Relaxed structures from a DFT study of a Si vacancy near the interface of SiO2 on the polar faces of 4H-SiC

They can include metastable forms and reference structures, such as a clean host or a free molecule. Learned potentials proposed many of the starting structures, and made any amorphous part.

A periodic cell (C182H16O126Si239, charge +1, net moment 1 μB), relaxed in HSE06:
563
Lattice="10.6704 11.089 0 -11.524 11.089 0 -0.8096 0.6209 25.9901" pbc="T T T"
C 4.055 4.632 0.475
C 3.632 15.718 0.517
C 3.163 7.627 0.603
C 2.742 18.711 0.638
C 0.974 5.301 0.724
C -4.94 6.861 0.718
C 6.157 6.865 0.676
C -2.827 9.036 0.715
C 8.273 9.029 0.704
C -3.569 12.144 0.748
C -6.592 12.725 0.651
C 4.507 12.712 0.665
C 0.54 16.389 0.732
C 1.886 2.381 0.767
C -1.079 3.051 0.811
C -1.907 6.069 0.82
C 0.18 8.293 0.81
C -5.794 9.818 0.792
C 5.3 9.802 0.796
C -8.78 10.561 0.77
C 2.314 10.561 0.766
C -0.679 11.208 0.781
C 10.424 11.202 0.778
C 7.536 12.129 0.75
C 1.454 13.471 0.776
C -1.522 14.148 0.808
C -4.506 14.99 0.792
C 6.608 14.975 0.794
C -2.342 17.159 0.812
C -0.244 19.379 0.814
Si 2.766 5.857 1.139
Si -7.898 13.989 1.223
Si 3.198 13.98 1.244
Si 2.324 16.938 1.179
Si -6.221 8.086 1.34
Si 4.866 8.059 1.31
Si 1.894 8.818 1.335
Si -4.068 10.334 1.28
Si 7.028 10.314 1.278
Si -5.812 16.237 1.267
Si 5.31 16.215 1.303
Si -3.675 18.411 1.34
Si 0.615 3.584 1.392
Si -2.357 4.32 1.401
Si -0.215 6.585 1.441
Si -3.24 7.323 1.357
Si -1.119 9.504 1.385
Si -7.065 11.046 1.367
Si 4.032 11.029 1.369
Si -10.065 11.75 1.388
Si 1.028 11.751 1.39
Si -4.939 13.277 1.36
Si 6.169 13.259 1.363
Si 0.172 14.671 1.397
Si -2.802 15.418 1.398
Si -0.655 17.675 1.442
Si 1.469 19.907 1.352
Si -1.544 20.588 1.381
Si -1.899 12.46 1.511
Si 9.207 12.451 1.511
C 2.948 5.901 3.113
C 2.323 16.925 3.131
C -3.204 7.321 3.241
C 4.819 7.857 3.208
C -6.215 8.072 3.224
C 1.905 8.803 3.228
C -4.07 10.332 3.199
C 7.005 10.27 3.202
C -7.065 11.042 3.246
C 6.166 13.227 3.248
C -4.956 13.292 3.248
C -7.906 13.99 3.157
C 3.192 13.968 3.172
C 5.304 16.196 3.203
C -5.959 16.348 3.181
C -3.655 18.408 3.228
C 1.478 19.893 3.239
C 0.659 3.637 3.272
C -2.35 4.359 3.273
C -0.163 6.566 3.296
C -1.096 9.524 3.266
C 4.041 10.98 3.252
C -10.054 11.759 3.267
C 1.038 11.754 3.269
C -1.933 12.487 3.345
C 9.177 12.472 3.346
C 0.173 14.703 3.274
C -2.843 15.469 3.273
C -0.655 17.662 3.296
C -1.529 20.607 3.263
C 4.439 6.337 3.352
Si 2.403 4.169 3.81
Si 1.578 7.067 3.839
Si 6.544 8.502 3.824
Si -4.5 8.58 3.837
Si -6.256 14.549 3.832
Si 4.881 14.469 3.847
Si 1.907 15.207 3.825
Si -4.167 16.72 3.842
Si 4.022 17.428 3.826
Si 0.224 1.907 3.922
Si -0.633 4.848 3.892
Si -3.654 5.596 3.857
Si -1.487 7.802 3.888
Si 3.611 9.223 3.854
Si -7.488 9.309 3.868
Si 0.62 10.023 3.882
Si 8.713 10.734 3.901
Si -2.375 10.756 3.903
Si -5.365 11.545 3.863
Si 5.739 11.498 3.864
Si 2.76 12.239 3.86
Si -8.34 12.273 3.857
Si -0.223 12.986 3.926
Si -3.244 13.738 3.892
Si 7.872 13.72 3.894
Si -1.108 15.942 3.894
Si 1.068 18.158 3.854
Si -1.95 18.892 3.888
Si 0.189 21.115 3.882
C 2.39 4.159 5.732
C -3.651 5.597 5.747
C 1.558 7.068 5.745
C 6.559 8.525 5.734
C -4.501 8.572 5.735
C -6.237 14.52 5.743
C 4.884 14.466 5.746
C 1.911 15.209 5.735
C -4.14 16.71 5.744
C 4.026 17.432 5.729
C 1.063 18.16 5.748
C 0.211 1.909 5.796
C -0.642 4.853 5.77
C -1.489 7.803 5.769
C -7.489 9.308 5.761
C 3.614 9.252 5.759
C 0.628 10.023 5.777
C 8.714 10.744 5.781
C -2.372 10.756 5.782
C -5.36 11.527 5.755
C 5.74 11.496 5.755
C 2.761 12.242 5.761
C -8.339 12.271 5.761
C -0.228 12.985 5.798
C -3.237 13.73 5.772
C 7.87 13.721 5.773
C -1.104 15.943 5.771
C -1.95 18.895 5.771
C 0.192 21.12 5.776
Si 0.651 3.643 6.383
Si -2.366 4.363 6.371
Si -0.194 6.571 6.372
Si -3.223 7.329 6.359
Si -6.209 8.068 6.369
Si 4.889 8.083 6.448
Si 1.909 8.798 6.401
Si -1.083 9.532 6.4
Si -4.083 10.286 6.395
Si 7.003 10.271 6.4
Si -7.062 11.03 6.392
Si 4.044 11.013 6.394
Si -10.041 11.759 6.405
Si 1.054 11.754 6.406
Si -1.948 12.486 6.386
Si 9.152 12.485 6.383
Si -4.942 13.244 6.38
Si 6.158 13.224 6.377
Si -7.912 13.981 6.399
Si 3.185 13.974 6.386
Si 0.204 14.718 6.38
Si -2.817 15.453 6.375
Si -5.802 16.202 6.431
Si 5.303 16.2 6.359
Si 2.335 16.93 6.382
Si -0.647 17.668 6.371
Si -3.661 18.418 6.373
Si 1.481 19.887 6.389
Si -1.515 20.619 6.401
Si 2.776 5.844 6.45
C -2.361 4.359 8.246
C -0.2 6.584 8.244
C -3.23 7.336 8.232
C -2.803 15.454 8.248
C 5.301 16.201 8.239
C -0.64 17.673 8.245
C -3.665 18.423 8.243
C 0.654 3.633 8.257
C 2.773 5.846 8.312
C -6.209 8.066 8.262
C 4.885 8.057 8.301
C -9.189 8.798 8.277
C 1.911 8.797 8.286
C -1.084 9.538 8.281
C -4.084 10.285 8.284
C 7.012 10.275 8.287
C -7.062 11.024 8.286
C 4.035 11.014 8.286
C -10.043 11.761 8.292
C 1.052 11.76 8.292
C -1.95 12.484 8.255
C 9.153 12.48 8.253
C -4.949 13.225 8.259
C 6.155 13.213 8.257
C -7.909 13.978 8.292
C 3.186 13.972 8.282
C 0.214 14.72 8.255
C -5.807 16.212 8.278
C 2.333 16.93 8.277
C -1.513 20.625 8.282
Si -1.054 3.106 8.846
Si -1.931 6.117 8.821
Si -1.485 14.197 8.848
Si -4.527 14.943 8.849
Si 6.567 14.948 8.832
Si -2.358 17.207 8.83
Si 1.048 5.345 8.924
Si -4.931 6.832 8.884
Si -7.906 7.566 8.914
Si 0.197 8.305 8.906
Si -2.801 9.049 8.901
Si -5.788 9.785 8.921
Si 5.312 9.796 8.939
Si -8.764 10.522 8.916
Si 2.33 10.527 8.922
Si -11.759 11.267 8.909
Si -0.666 11.27 8.909
Si -3.651 12.01 8.916
Si 7.449 12.009 8.915
Si -6.642 12.739 8.947
Si 4.456 12.742 8.94
Si -9.613 13.488 8.931
Si 1.482 13.493 8.924
Si 3.608 15.697 8.915
Si 0.627 16.437 8.91
Si -5.349 17.925 8.923
Si -0.226 19.391 8.902
Si -3.224 20.137 8.91
Si 3.182 7.574 8.95
Si -7.492 15.688 8.953
C -1.041 3.093 10.703
C -1.931 6.122 10.666
C -1.473 14.185 10.705
C -4.542 14.939 10.691
C 6.559 14.936 10.679
C -2.361 17.211 10.673
C 1.054 5.343 10.824
C -4.929 6.831 10.778
C -7.903 7.568 10.816
C 3.193 7.57 10.838
C 0.195 8.296 10.791
C -2.802 9.047 10.792
C -5.788 9.785 10.822
C 5.31 9.785 10.833
C -8.768 10.525 10.801
C 2.328 10.525 10.805
C -11.764 11.274 10.796
C -0.669 11.277 10.796
C -3.648 12.015 10.822
C 7.453 12.011 10.821
C -9.614 13.499 10.831
C 1.48 13.5 10.826
C -7.485 15.698 10.842
C 3.613 15.698 10.818
C 0.625 16.432 10.816
C -5.357 17.921 10.802
C -0.232 19.384 10.788
C -3.228 20.135 10.799
C -6.644 12.74 10.87
C 4.453 12.738 10.865
Si -2.363 4.355 11.087
Si -2.79 15.445 11.096
Si -5.325 5.093 11.383
Si -0.259 6.563 11.399
Si -3.214 7.3 11.383
Si -9.198 8.799 11.417
Si 1.893 8.804 11.428
Si -1.086 9.545 11.394
Si -4.078 10.281 11.438
Si 7.024 10.282 11.445
Si -10.051 11.763 11.409
Si 1.043 11.768 11.408
Si 6.18 13.254 11.448
Si -5.75 16.182 11.405
Si -0.682 17.651 11.397
Si -3.636 18.39 11.398
Si -1.508 20.632 11.396
Si -1.508 1.426 11.453
Si 0.603 3.62 11.461
Si 2.763 5.844 11.47
Si -6.195 8.06 11.461
Si 4.902 8.064 11.481
Si -7.075 10.996 11.482
Si 4.02 11.002 11.486
Si -1.938 12.517 11.454
Si -4.919 13.253 11.457
Si -7.924 13.986 11.512
Si 3.174 13.992 11.498
Si 0.177 14.712 11.456
Si 2.339 16.933 11.451
C -2.356 4.337 12.809
C -2.786 15.428 12.817
C -5.278 5.081 13.259
C -0.286 6.531 13.295
C -3.196 7.268 13.274
C -9.219 8.795 13.288
C 1.876 8.798 13.297
C -1.082 9.558 13.259
C -4.078 10.28 13.323
C 7.021 10.281 13.328
C -10.047 11.766 13.262
C 1.048 11.768 13.261
C -5.705 16.17 13.277
C -0.711 17.62 13.294
C -3.621 18.358 13.287
C -1.507 20.646 13.261
C -1.514 1.452 13.425
C 0.563 3.625 13.407
C 2.783 5.86 13.365
C -6.177 8.054 13.399
C 4.92 8.057 13.413
C -7.078 10.979 13.401
C 4.018 10.981 13.404
C -1.942 12.542 13.425
C -4.904 13.267 13.383
C 6.195 13.267 13.376
C 0.136 14.715 13.404
C 2.358 16.947 13.352
C -7.942 14.009 13.467
C 3.155 14.011 13.457
Si -0.905 4.792 13.841
Si -3.459 5.435 13.784
Si -1.503 7.814 13.841
Si -1.329 15.881 13.843
Si -3.883 16.525 13.797
Si -1.925 18.904 13.847
Si -2.742 2.881 13.868
Si -6.541 6.297 13.915
Si 4.555 6.299 13.93
Si 1.417 7.073 13.899
Si -10.478 10.045 13.881
Si 0.615 10.049 13.884
Si -2.37 10.775 13.926
Si 8.731 10.775 13.929
Si -3.168 13.97 13.874
Si 0.996 18.16 13.891
Si 0.224 1.871 13.992
Si 2.243 4.196 14.045
Si -4.433 8.525 13.954
Si 6.667 8.528 13.965
Si -7.542 9.212 14.031
Si 3.553 9.217 14.04
Si -5.355 11.517 13.966
Si 5.742 11.521 13.966
Si -8.364 12.233 13.964
Si 2.732 12.239 13.961
Si -0.203 12.963 13.99
Si -6.176 14.503 13.967
Si 4.922 14.505 13.955
Si 1.818 15.286 14.038
C -2.379 4.406 15.125
C -2.801 15.495 15.133
H 1.253 7.144 15.345
H 0.834 18.233 15.337
O -6.302 6.16 15.541
O -1.559 7.944 15.469
O -10.429 10.212 15.523
O 0.665 10.218 15.525
O -1.98 19.034 15.475
O 0.426 1.654 15.649
O 4.793 6.161 15.555
O -4.105 8.56 15.581
O 6.997 8.563 15.591
O -7.774 8.935 15.645
O -2.364 10.511 15.553
O 8.739 10.512 15.557
O -5.463 11.533 15.58
O 5.634 11.535 15.58
O -8.575 12.112 15.591
O 2.521 12.119 15.588
O -0.002 12.749 15.648
O -6.014 14.718 15.594
O 5.087 14.719 15.582
O 1.983 4.485 15.656
O 3.32 8.938 15.653
O 1.559 15.576 15.651
Si -2.612 9.001 16.121
Si -3.031 20.092 16.128
H -2.398 4.446 16.21
Si -9.999 11.629 16.218
Si 1.098 11.636 16.217
H -2.816 15.534 16.217
Si -6.346 16.002 16.524
Si 4.755 16.002 16.512
H -0.707 1.764 17.09
Si 2.389 5.135 17.093
O 2.434 6.75 17.085
Si -8.026 8.244 17.108
Si 3.068 8.245 17.115
Si -5.307 11.838 17.145
Si 5.786 11.838 17.146
H -1.132 12.859 17.09
Si 1.968 16.223 17.089
O 2.013 17.837 17.08
O -4.076 12.863 17.322
O 7.018 12.861 17.324
O -7.656 15.659 17.4
O 3.447 15.656 17.392
O -4.833 5.276 17.647
O -2.349 8.942 17.686
O -6.64 12.55 17.743
O 4.453 12.551 17.741
O -5.263 16.364 17.658
O -2.772 20.033 17.693
O -6.571 8.19 17.79
O 4.523 8.187 17.798
O -9.881 11.488 17.816
O 1.22 11.494 17.815
O -1.087 1.542 17.947
O -5.033 10.405 17.858
O 6.057 10.404 17.859
O -1.512 12.636 17.948
O -9.026 9.094 18.055
O 2.069 9.097 18.06
O 1.493 4.584 18.319
O 1.078 15.68 18.323
Si -2.922 13.247 18.384
Si 8.174 13.244 18.385
O -2.389 3.777 18.504
O -2.816 14.869 18.507
Si -5.526 9.069 18.635
Si 5.569 9.07 18.64
O -2.155 6.477 18.704
O -2.586 17.567 18.709
Si -2.715 7.983 18.929
Si -9.626 10.314 18.933
Si 1.471 10.321 18.934
Si -3.141 19.075 18.936
O -4.324 8.068 19.034
O -4.751 19.163 19.04
Si -6.982 13.303 19.14
Si 4.118 13.307 19.138
Si -5.228 5.038 19.242
O -8.544 13.689 19.264
O 2.557 13.696 19.271
Si -5.656 16.124 19.254
O -6.057 14.573 19.416
O 5.046 14.575 19.408
Si -2.41 5.07 19.479
Si -2.838 16.16 19.485
Si 1.874 3.703 19.639
Si 1.454 14.801 19.647
H -6.277 5.937 19.712
O 0.061 10.023 19.651
H -6.703 17.025 19.726
O -0.363 21.103 19.654
O 7.742 12.549 19.78
O -3.357 12.553 19.779
O -6.236 9.556 19.985
O 4.858 9.558 19.99
O -3.885 5.228 20.125
O -4.312 16.312 20.134
O 0.521 3.002 20.181
O -8.591 10.651 20.154
O 2.505 10.659 20.155
O 0.099 14.099 20.184
O -2.056 8.593 20.256
O -6.576 12.251 20.285
O 4.526 12.254 20.283
O -2.481 19.679 20.265
O -1.321 4.846 20.642
O -1.746 15.939 20.647
Si -7.044 10.762 20.665
Si 4.052 10.768 20.666
Si -1.014 9.689 20.807
Si -1.436 20.774 20.814
O 2.429 4.652 20.859
O 2.007 15.744 20.873
Si -0.52 3.592 21.285
O -1.857 10.975 21.307
O 9.244 10.973 21.31
Si 8.245 12.249 21.278
Si -2.853 12.253 21.277
Si -0.943 14.686 21.289
O -1.557 2.454 21.737
O 1.048 6.693 21.745
O -1.981 13.546 21.735
O 0.634 17.784 21.768
O -0.247 9.011 22.063
O -0.665 20.1 22.071
Si 1.649 5.242 22.155
O -6.58 10.676 22.216
O 4.514 10.684 22.219
O -4.175 12.024 22.206
O 6.922 12.021 22.208
Si 1.23 16.329 22.175
O 0.412 4.214 22.477
O -0.014 15.304 22.485
Si 0.192 7.631 22.746
Si -0.226 18.723 22.763
Si -5.474 11.522 23.059
Si 5.621 11.528 23.062
O -1.122 6.786 23.218
O -1.546 17.88 23.223
O 2.536 5.493 23.486
O 2.11 16.573 23.513
O -6.301 12.649 23.84
O 4.798 12.656 23.845
O 1.15 7.919 24.026
O -2.269 4.465 24.139
O -2.701 15.558 24.131
O 0.723 19.008 24.051
O -7.395 14.786 24.225
O -1.334 2.039 24.342
O -6.022 5.995 24.332
O -7.16 8.188 24.291
O -4.417 8.245 24.312
O 3.936 8.197 24.259
O 2.372 10.127 24.334
O -4.932 10.65 24.295
O 6.159 10.653 24.3
O -1.782 13.128 24.344
O 3.707 14.788 24.256
O -6.449 17.089 24.295
O -4.841 19.341 24.28
O -8.715 10.118 24.353
O -2.387 10.381 24.364
O -11.098 11.251 24.353
O -0.007 11.265 24.353
O -8.898 12.674 24.383
O 2.199 12.681 24.386
O -2.814 21.475 24.354
Si -1.499 5.877 24.489
Si -1.931 16.969 24.49
Si -7.841 16.261 24.582
Si 3.254 16.261 24.618
Si 2.438 8.571 24.746
Si -5.779 7.516 24.84
Si 5.32 7.522 24.8
Si -8.657 8.563 24.778
Si -3.784 9.677 24.849
Si 7.314 9.679 24.837
Si -7.441 13.292 24.752
Si 3.657 13.29 24.766
Si -9.598 11.324 24.918
Si 1.495 11.332 24.912
Si -1.473 11.638 24.908
Si 9.633 11.634 24.904
Si -2.297 3.123 25.075
Si -2.74 14.22 25.072
O -0.088 5.66 25.304
O -0.527 16.751 25.314
O -2.52 6.774 25.381
O -4.093 13.248 25.364
O 7.028 13.226 25.366
O -2.963 17.862 25.373
H 0.989 3.007 25.663
H -0.656 8.867 25.706
H -6.633 10.449 25.689
H 4.46 10.421 25.693
H 0.56 14.104 25.672
H -5.291 15.606 25.687
H 5.827 15.582 25.69
H -1.07 19.954 25.709
